Relaxed structures: Fddd TiSi2(111) on P-31c Ti6O(10-10)

4 cells of TiSi2(111) on 2 of Ti6O(10-10), with [10-1] along [1-210]; the film is strained by +4.6% and +2.2% in the plane and −1.3% along its normal. The learned potential PET-MAD placed the film on the substrate, for up to three pairs of terminations. DFT then relaxed up to 6 Å on each side of the interface, with the rest of the substrate held and the rest of the film rigid, and the same atoms of each slab alone.

The interface (12 O, 64 Si and 104 Ti atoms), relaxed in r2SCAN+rVV10:
180
Lattice="5.0972 0 0 0 18.8743 0 0 0 40.32" pbc="T T F"
Ti 1.487 1.253 6.948
Ti 1.511 5.857 6.941
O 0.01 7.078 6.878
Ti 3.607 8.302 6.928
Ti 1.487 10.69 6.948
Ti 1.511 15.295 6.941
O 0.01 16.515 6.878
Ti 3.607 17.739 6.928
Ti 3.612 3.466 6.95
Ti 3.612 12.903 6.95
Ti 4.138 5.842 8.224
Ti 0.979 8.318 8.221
Ti 4.138 15.279 8.224
Ti 0.979 17.755 8.221
O 2.55 2.36 8.274
O 2.55 11.798 8.274
Ti 4.248 1.101 8.395
Ti 0.852 3.613 8.399
Ti 4.248 10.538 8.395
Ti 0.852 13.05 8.399
Ti 1.728 1.135 9.767
Ti 3.376 3.584 9.763
Ti 1.629 5.88 9.829
Ti 3.469 8.269 9.826
Ti 1.728 10.572 9.767
Ti 3.376 13.021 9.763
Ti 1.629 15.317 9.829
Ti 3.469 17.706 9.826
Ti 4.246 1.14 11.287
Ti 0.855 3.579 11.291
Ti 4.218 5.835 11.26
O 2.549 7.077 11.262
Ti 0.88 8.318 11.258
Ti 4.246 10.577 11.287
Ti 0.855 13.016 11.291
Ti 4.218 15.272 11.26
O 2.549 16.514 11.262
Ti 0.88 17.755 11.258
Ti 1.681 1.123 12.738
O 0 2.359 12.732
Ti 3.417 3.596 12.738
Ti 1.714 5.841 12.719
Ti 3.383 8.315 12.719
Ti 1.681 10.56 12.738
O 0 11.796 12.732
Ti 3.417 13.033 12.738
Ti 1.714 15.278 12.719
Ti 3.383 17.752 12.719
Ti 4.294 1.077 14.14
Ti 0.824 3.639 14.172
Ti 4.251 5.871 14.194
Ti 4.218 10.602 14.219
Ti 0.884 12.996 14.208
Ti 0.854 17.72 14.153
Ti 0.832 8.345 14.277
Ti 4.277 15.241 14.251
Ti 1.785 1.101 15.489
Ti 3.368 3.65 15.632
Ti 3.42 8.326 15.62
Ti 1.708 15.282 15.593
O 0.033 16.521 15.638
O 5.081 7.087 15.684
Ti 1.663 5.894 15.753
Ti 3.367 13.03 15.818
Ti 3.456 17.731 15.76
Ti 1.67 10.513 15.867
Ti 4.29 1.223 16.946
O 2.578 2.316 16.869
Ti 0.969 17.825 16.954
Ti 0.933 3.567 17.059
Ti 4.191 5.783 17.062
Ti 0.842 12.998 17.138
Ti 4.21 10.553 17.243
Ti 4.463 15.347 17.225
Ti 0.569 8.21 17.392
O 2.533 11.791 17.361
Ti 1.861 1.201 18.337
Ti 3.007 7.928 18.27
Ti 1.966 15.579 18.252
Ti 1.276 5.685 18.732
Ti 1.832 10.474 18.812
Ti 3.271 13.143 18.753
Ti 4.092 17.95 18.947
Ti 3.759 4.046 19.317
Si 4.737 1.564 19.514
Si 0.533 13.857 19.533
Si 1.236 3.357 19.639
Si 4.468 9.427 19.554
Si 1.548 18.014 19.614
Si 3.973 15.591 19.846
Si 1.452 7.642 20.261
Ti 4.031 6.739 20.596
Ti 0.091 11.507 20.76
Si 2.641 11.84 20.836
Ti 2.7 1.608 20.861
Ti 1.42 15.89 20.858
Ti 1.435 4.846 21.612
Ti 2.775 9.406 21.662
Ti 0.161 18.836 21.677
Ti 4.004 13.998 21.789
Si 3.957 4.1 21.91
Si 0.203 8.873 21.943
Si 2.708 18.051 21.928
Si 1.421 13.527 22.079
Si 2.683 6.913 22.849
Si 1.347 2.203 22.892
Si 0.121 16.278 22.947
Si 3.974 11.536 22.994
Si 3.97 1.694 23.145
Si 0.077 6.426 23.12
Si 1.432 11.07 23.171
Si 2.736 15.8 23.166
Si 2.654 4.467 24.012
Si 3.958 9.155 24.098
Si 1.419 18.62 24.053
Si 0.142 13.857 24.165
Ti 0.096 3.868 24.336
Ti 1.414 8.545 24.381
Ti 2.7 13.237 24.429
Ti 3.961 17.995 24.374
Ti 2.638 1.902 25.343
Ti 3.912 6.621 25.343
Ti 0.089 11.339 25.343
Ti 1.363 16.058 25.343
Si 0.098 1.252 25.622
Si 1.373 5.97 25.622
Si 2.647 10.689 25.622
Si 3.921 15.407 25.622
Si 3.91 4.06 26.561
Si 0.088 8.779 26.561
Si 1.362 13.497 26.561
Si 2.636 18.216 26.561
Si 1.338 3.585 26.819
Si 2.613 8.304 26.819
Si 3.887 13.022 26.819
Si 0.064 17.741 26.819
Si 3.881 1.668 27.752
Si 0.058 6.387 27.752
Si 1.332 11.105 27.752
Si 2.606 15.824 27.752
Ti 1.336 1.027 28.039
Ti 2.61 5.746 28.039
Ti 3.884 10.465 28.039
Ti 0.061 15.183 28.039
Ti 5.08 3.851 28.977
Ti 1.257 8.569 28.977
Ti 2.531 13.288 28.977
Ti 3.805 18.007 28.977
Si 2.575 3.16 29.256
Si 3.849 7.879 29.256
Si 0.026 12.597 29.256
Si 1.301 17.316 29.256
Si 5.041 1.305 30.237
Si 1.218 6.024 30.237
Si 2.493 10.743 30.237
Si 3.767 15.461 30.237
Si 2.491 0.804 30.491
Si 3.765 5.523 30.491
Si 5.04 10.241 30.491
Si 1.217 14.96 30.491
Si 1.206 3.636 31.202
Si 2.481 8.355 31.202
Si 3.755 13.073 31.202
Si 5.029 17.792 31.202
Ti 3.731 2.968 31.806
Ti 5.006 7.687 31.806
Ti 1.183 12.405 31.806
Ti 2.457 17.124 31.806
Ti 1.092 1.062 32.64
Ti 2.366 5.781 32.64
Ti 3.64 10.5 32.64
Ti 4.915 15.218 32.64
Si 3.588 0.554 32.924
Si 4.863 5.272 32.924
Si 1.04 9.991 32.924
Si 2.314 14.71 32.924
Si 1.353 3.489 33.517
Si 2.628 8.208 33.517
Si 3.902 12.927 33.517
Si 0.079 17.645 33.517

The strained slab of Fddd TiSi2(111) alone (64 Si and 32 Ti atoms), relaxed in r2SCAN+rVV10:
96
Lattice="5.0972 0 0 0 18.8743 0 0 0 26.88" pbc="T T F"
Si 3.918 4.196 6.561
Si 0.096 8.915 6.561
Si 1.369 13.633 6.561
Si 2.644 18.352 6.561
Si 0.36 2.412 7.207
Si 1.635 7.13 7.206
Si 2.909 11.849 7.206
Si 4.183 16.567 7.206
Ti 2.85 1.916 7.484
Ti 4.125 6.634 7.484
Ti 0.302 11.353 7.484
Ti 1.576 16.071 7.484
Ti 1.457 4.715 8.309
Ti 2.731 9.433 8.309
Ti 4.005 14.152 8.309
Ti 0.182 18.871 8.309
Si 3.989 4.119 8.885
Si 0.166 8.837 8.885
Si 1.44 13.556 8.885
Si 2.714 18.274 8.885
Si 1.44 2.176 9.631
Si 2.714 6.895 9.63
Si 3.988 11.614 9.63
Si 0.165 16.332 9.63
Si 4.008 1.69 9.881
Si 0.185 6.408 9.881
Si 1.46 11.127 9.881
Si 2.734 15.846 9.881
Si 2.649 4.488 10.871
Si 3.923 9.206 10.871
Si 0.101 13.925 10.871
Si 1.375 18.643 10.871
Ti 0.128 3.84 11.127
Ti 1.403 8.558 11.127
Ti 2.677 13.277 11.127
Ti 3.951 17.995 11.127
Ti 2.635 1.935 12.094
Ti 3.91 6.653 12.094
Ti 0.087 11.372 12.094
Ti 1.361 16.09 12.094
Si 0.096 1.284 12.373
Si 1.37 6.003 12.373
Si 2.645 10.721 12.373
Si 3.919 15.44 12.373
Si 3.908 4.093 13.312
Si 0.085 8.811 13.312
Si 1.36 13.53 13.312
Si 2.634 18.248 13.312
Si 1.336 3.618 13.57
Si 2.61 8.336 13.57
Si 3.885 13.055 13.57
Si 0.062 17.773 13.57
Si 3.878 1.701 14.503
Si 0.056 6.419 14.503
Si 1.33 11.138 14.503
Si 2.604 15.856 14.503
Ti 1.333 1.06 14.79
Ti 2.608 5.778 14.79
Ti 3.882 10.497 14.79
Ti 0.059 15.216 14.79
Ti 5.077 3.883 15.728
Ti 1.254 8.602 15.728
Ti 2.529 13.32 15.728
Ti 3.803 18.039 15.728
Si 2.573 3.192 16.006
Si 3.847 7.911 16.006
Si 0.024 12.63 16.006
Si 1.298 17.348 16.006
Si 5.039 1.338 16.988
Si 1.216 6.056 16.988
Si 2.49 10.775 16.988
Si 3.764 15.493 16.988
Si 2.489 0.836 17.242
Si 3.763 5.555 17.242
Si 5.037 10.274 17.242
Si 1.214 14.992 17.242
Si 1.204 3.668 17.953
Si 2.478 8.387 17.953
Si 3.753 13.106 17.953
Si 5.027 17.824 17.953
Ti 3.729 3 18.557
Ti 5.003 7.719 18.557
Ti 1.181 12.438 18.557
Ti 2.455 17.156 18.557
Ti 1.089 1.095 19.391
Ti 2.364 5.813 19.391
Ti 3.638 10.532 19.391
Ti 4.912 15.251 19.391
Si 3.586 0.586 19.675
Si 4.861 5.305 19.675
Si 1.038 10.023 19.675
Si 2.312 14.742 19.675
Si 1.351 3.522 20.268
Si 2.626 8.24 20.268
Si 3.9 12.959 20.268
Si 0.077 17.677 20.268

The interface (12 O, 64 Si and 104 Ti atoms), relaxed in r2SCAN+rVV10:
180
Lattice="5.0972 0 0 0 18.8743 0 0 0 40.32" pbc="T T F"
Ti 3.567 3.595 6.843
Ti 3.567 13.032 6.843
Ti 1.55 1.122 6.853
Ti 1.479 5.871 6.86
Ti 3.621 8.279 6.858
Ti 1.55 10.559 6.853
Ti 1.479 15.309 6.86
Ti 3.621 17.716 6.858
O 2.549 7.079 8.132
O 2.549 16.517 8.132
Ti 4.239 1.168 8.251
Ti 0.867 3.554 8.262
Ti 4.234 5.829 8.287
Ti 0.867 8.325 8.29
Ti 4.239 10.605 8.251
Ti 0.867 12.991 8.262
Ti 4.234 15.266 8.287
Ti 0.867 17.762 8.29
Ti 1.671 1.154 9.723
O 0.001 2.357 9.736
Ti 3.424 3.561 9.72
Ti 1.718 5.87 9.678
Ti 3.385 8.292 9.671
Ti 1.671 10.591 9.723
O 0.001 11.794 9.736
Ti 3.424 12.998 9.72
Ti 1.718 15.307 9.678
Ti 3.385 17.729 9.671
Ti 4.266 1.119 11.176
Ti 0.836 3.599 11.173
Ti 4.242 5.859 11.197
Ti 0.86 8.296 11.201
Ti 4.266 10.556 11.176
Ti 0.836 13.036 11.173
Ti 4.242 15.296 11.197
Ti 0.86 17.733 11.201
Ti 1.681 5.841 12.645
Ti 3.417 8.315 12.645
Ti 1.681 15.278 12.645
Ti 3.417 17.752 12.645
Ti 1.714 1.123 12.664
Ti 3.383 3.596 12.664
O 0 7.078 12.651
Ti 1.714 10.56 12.664
Ti 3.383 13.033 12.664
O 0 16.515 12.651
Ti 4.267 1.108 14.136
O 2.611 2.357 14.133
Ti 4.314 5.806 14.096
Ti 0.836 8.338 14.086
O 2.48 11.801 14.133
Ti 0.808 13.039 14.092
Ti 4.209 15.299 14.075
Ti 0.858 17.736 14.074
Ti 0.931 3.583 14.158
Ti 4.165 10.572 14.175
Ti 1.717 1.109 15.506
Ti 1.803 5.885 15.505
Ti 3.381 13.027 15.507
Ti 3.36 8.355 15.583
Ti 1.558 10.672 15.633
Ti 3.401 17.761 15.643
Ti 3.461 3.538 15.659
Ti 1.562 15.168 15.695
Ti 0.911 8.357 16.932
Ti 0.879 17.753 16.921
Ti 1.08 3.621 17.048
Ti 4.331 5.882 16.955
O 2.667 7.127 17.014
Ti 4.062 15.215 16.967
O 2.464 16.488 17.053
Ti 3.845 10.437 17.206
Ti 4.482 1.088 17.272
Ti 0.463 12.956 17.361
Ti 1.802 5.889 18.292
Ti 2.138 1.261 18.416
Ti 2.863 12.829 18.386
O 0.407 2.29 18.46
Ti 3.592 17.46 18.531
O 4.498 11.7 18.585
Ti 1.36 15.54 18.611
Ti 1.098 10.45 18.728
Ti 4.045 3.732 18.807
Ti 3.382 8.339 18.886
Si 3.885 14.827 19.43
Si 0.882 8.054 19.509
Si 0.878 18.146 19.458
Si 4.62 6.104 19.676
Si 1.524 4.059 19.886
Si 1.435 12.125 20.51
Ti 0.588 1.739 20.632
Ti 3.888 11.177 20.567
Si 3.17 2.262 20.715
Si 2.479 16.589 20.71
Ti 2.385 6.366 20.856
Ti 5.039 16.204 21.032
Ti 1.16 9.469 21.583
Ti 2.506 14.154 21.602
Ti 4.8 4.46 21.74
Ti 3.642 18.75 21.71
Si 3.638 8.672 21.844
Si 5.024 13.526 21.853
Si 1.076 18.247 22.109
Si 2.28 4.078 22.205
Si 2.442 11.546 22.846
Si 1.01 6.845 22.893
Si 4.858 2.032 23.008
Si 4.92 11.071 23.14
Si 3.609 16.255 23.061
Si 2.33 1.536 23.201
Si 3.63 6.347 23.155
Si 1.188 15.761 23.247
Si 2.336 9.122 24.008
Si 3.673 13.811 24.083
Si 0.993 4.349 24.195
Si 4.867 18.516 24.183
Ti 3.576 3.733 24.438
Ti 4.871 8.502 24.359
Ti 1.111 13.191 24.387
Ti 2.332 17.928 24.459
Ti 1.025 1.836 25.374
Ti 2.299 6.554 25.374
Ti 3.574 11.273 25.374
Ti 4.848 15.991 25.374
Si 3.583 1.185 25.653
Si 4.857 5.904 25.653
Si 1.034 10.622 25.653
Si 2.309 15.341 25.653
Si 2.298 3.994 26.592
Si 3.572 8.712 26.592
Si 4.846 13.431 26.592
Si 1.024 18.149 26.592
Si 4.823 3.519 26.85
Si 1 8.237 26.85
Si 2.274 12.956 26.85
Si 3.549 17.674 26.85
Si 2.268 1.602 27.783
Si 3.542 6.32 27.783
Si 4.817 11.039 27.783
Si 0.994 15.757 27.783
Ti 4.82 0.961 28.07
Ti 0.998 5.679 28.07
Ti 2.272 10.398 28.07
Ti 3.546 15.116 28.07
Ti 3.467 3.784 29.008
Ti 4.741 8.503 29.008
Ti 0.918 13.221 29.008
Ti 2.193 17.94 29.008
Si 0.963 3.093 29.287
Si 2.237 7.812 29.287
Si 3.511 12.53 29.287
Si 4.785 17.249 29.287
Si 3.429 1.239 30.268
Si 4.703 5.957 30.268
Si 0.88 10.676 30.268
Si 2.154 15.394 30.268
Si 0.878 0.737 30.522
Si 2.153 5.456 30.522
Si 3.427 10.175 30.522
Si 4.701 14.893 30.522
Si 4.691 3.569 31.233
Si 0.868 8.288 31.233
Si 2.143 13.007 31.233
Si 3.417 17.725 31.233
Ti 2.119 2.901 31.837
Ti 3.393 7.62 31.837
Ti 4.667 12.339 31.837
Ti 0.844 17.057 31.837
Ti 4.576 0.996 32.672
Ti 0.753 5.714 32.672
Ti 2.028 10.433 32.672
Ti 3.302 15.152 32.672
Si 1.976 0.487 32.956
Si 3.25 5.206 32.956
Si 4.525 9.924 32.956
Si 0.702 14.643 32.956
Si 4.838 3.423 33.548
Si 1.015 8.141 33.548
Si 2.289 12.86 33.548
Si 3.564 17.578 33.548

The interface (12 O, 64 Si and 104 Ti atoms), relaxed in r2SCAN+rVV10:
180
Lattice="5.0972 0 0 0 18.8743 0 0 0 40.32" pbc="T T F"
Ti 3.48 3.778 6.533
Ti 1.672 5.8 6.544
Ti 3.48 13.215 6.533
Ti 1.672 15.237 6.544
O 2.609 7.058 7.773
O 2.609 16.495 7.773
Ti 4.043 1.264 7.884
Ti 0.83 3.537 7.864
Ti 4.303 5.938 7.915
Ti 1.009 8.305 7.91
Ti 4.043 10.701 7.884
Ti 0.83 12.974 7.864
Ti 4.303 15.375 7.915
Ti 1.009 17.742 7.91
Ti 3.452 8.319 9.2
Ti 3.452 17.757 9.2
Ti 1.677 1.127 9.337
O 5.076 2.33 9.297
Ti 3.417 3.589 9.326
Ti 1.749 5.85 9.299
Ti 1.677 10.564 9.337
O 5.076 11.767 9.297
Ti 3.417 13.026 9.326
Ti 1.749 15.287 9.299
Ti 4.255 1.117 10.746
Ti 4.255 10.554 10.746
Ti 0.818 3.575 10.751
Ti 4.253 5.868 10.797
Ti 0.894 8.276 10.777
Ti 0.818 13.012 10.751
Ti 4.253 15.305 10.797
Ti 0.894 17.713 10.777
Ti 1.714 1.123 12.248
Ti 3.383 3.596 12.248
Ti 1.681 5.841 12.229
O 0 7.078 12.236
Ti 3.417 8.315 12.229
Ti 1.714 10.56 12.248
Ti 3.383 13.033 12.248
Ti 1.681 15.278 12.229
O 0 16.515 12.236
Ti 3.417 17.752 12.229
Ti 4.229 1.123 13.713
O 2.549 2.359 13.707
Ti 0.868 3.596 13.713
Ti 4.262 5.841 13.694
Ti 0.835 8.315 13.694
Ti 4.229 10.56 13.713
O 2.549 11.796 13.707
Ti 0.868 13.033 13.713
Ti 4.262 15.278 13.694
Ti 0.835 17.752 13.694
Ti 1.741 15.373 15.037
Ti 1.705 1.099 15.107
Ti 3.413 8.247 15.149
Ti 3.463 3.559 15.19
Ti 1.815 10.564 15.241
Ti 3.39 17.79 15.203
Ti 1.718 5.787 15.271
Ti 3.082 13.077 15.342
Ti 0.451 13.097 16.297
Ti 0.92 8.25 16.433
Ti 4.275 15.453 16.5
Ti 4.393 1.144 16.594
O 2.489 16.478 16.586
Ti 4.274 5.846 16.729
O 2.586 7.039 16.666
Ti 4.335 10.536 16.657
Ti 0.824 17.707 16.692
Ti 1.136 3.589 16.886
Ti 1.683 14.925 17.753
Ti 1.94 1.071 17.9
O 4.802 12.021 17.94
O 0.213 2.207 18.024
Ti 1.791 11.564 18.016
Ti 3.1 8.505 18.073
Ti 3.231 17.637 18.078
Ti 1.797 5.926 18.331
Ti 3.85 3.594 18.509
Ti 4.274 13.846 18.703
Ti 0.473 8.433 18.844
Ti 4.709 0.838 19.363
Si 4.327 6.171 19.396
Ti 0.201 16.603 19.475
Ti 4.56 11.156 19.744
Si 2.654 15.864 19.89
Si 2.098 9.991 19.966
Si 2.533 2.092 20.189
Si 0.785 4.181 20.203
Si 2.351 7.59 20.376
Ti 1.19 13.829 20.901
Ti 2.416 18.453 20.907
Ti 3.304 4.471 21.113
Si 3.709 13.235 21.104
Ti 4.601 8.89 21.165
Si 4.946 18.158 21.36
Ti 0.77 6.279 21.9
Ti 4.756 1.739 22.014
Ti 2.326 11.146 22.104
Ti 3.754 15.758 22.094
Si 1.2 16.224 22.131
Si 4.882 11.456 22.337
Si 3.383 6.917 22.408
Si 2.262 2.393 22.492
Si 4.747 4.208 23.236
Si 0.985 8.811 23.231
Si 2.3 13.627 23.246
Si 3.456 18.295 23.292
Si 2.159 4.696 23.481
Si 3.488 9.319 23.508
Si 4.901 14 23.458
Si 1.002 18.866 23.477
Si 2.337 15.993 24.424
Si 3.549 1.824 24.457
Si 4.798 6.554 24.459
Si 1.034 11.268 24.467
Ti 0.961 2.461 24.692
Ti 3.579 11.893 24.682
Ti 4.887 16.594 24.661
Ti 2.242 7.19 24.752
Ti 3.592 4.38 25.675
Ti 4.866 9.098 25.675
Ti 1.044 13.817 25.675
Ti 2.318 18.535 25.675
Si 4.857 0.311 25.955
Si 1.034 5.03 25.955
Si 2.308 9.749 25.955
Si 3.583 14.467 25.955
Si 2.319 2.221 26.893
Si 3.594 6.94 26.893
Si 4.868 11.659 26.893
Si 1.045 16.377 26.893
Si 4.891 2.696 27.152
Si 1.068 7.415 27.152
Si 2.343 12.134 27.152
Si 3.617 16.852 27.152
Si 2.349 4.613 28.085
Si 3.623 9.332 28.085
Si 4.898 14.05 28.085
Si 1.075 18.769 28.085
Ti 3.62 0.536 28.371
Ti 4.894 5.254 28.371
Ti 1.071 9.973 28.371
Ti 2.345 14.691 28.371
Ti 1.15 2.431 29.31
Ti 2.425 7.149 29.31
Ti 3.699 11.868 29.31
Ti 4.973 16.587 29.31
Si 3.655 3.122 29.588
Si 4.929 7.84 29.588
Si 1.106 12.559 29.588
Si 2.38 17.277 29.588
Si 5.011 0.258 30.57
Si 1.189 4.976 30.57
Si 2.463 9.695 30.57
Si 3.737 14.414 30.57
Si 2.465 0.759 30.824
Si 3.739 5.478 30.824
Si 5.013 10.196 30.824
Si 1.19 14.915 30.824
Si 5.023 2.646 31.535
Si 1.2 7.364 31.535
Si 2.475 12.083 31.535
Si 3.749 16.801 31.535
Ti 2.498 3.314 32.138
Ti 3.773 8.032 32.138
Ti 5.047 12.751 32.138
Ti 1.224 17.469 32.138
Ti 3.864 0.501 32.973
Ti 0.041 5.219 32.973
Ti 1.315 9.938 32.973
Ti 2.59 14.656 32.973
Si 1.367 1.009 33.257
Si 2.641 5.728 33.257
Si 3.915 10.447 33.257
Si 0.092 15.165 33.257
Si 4.876 2.792 33.849
Si 1.053 7.511 33.849
Si 2.328 12.23 33.849
Si 3.602 16.948 33.849
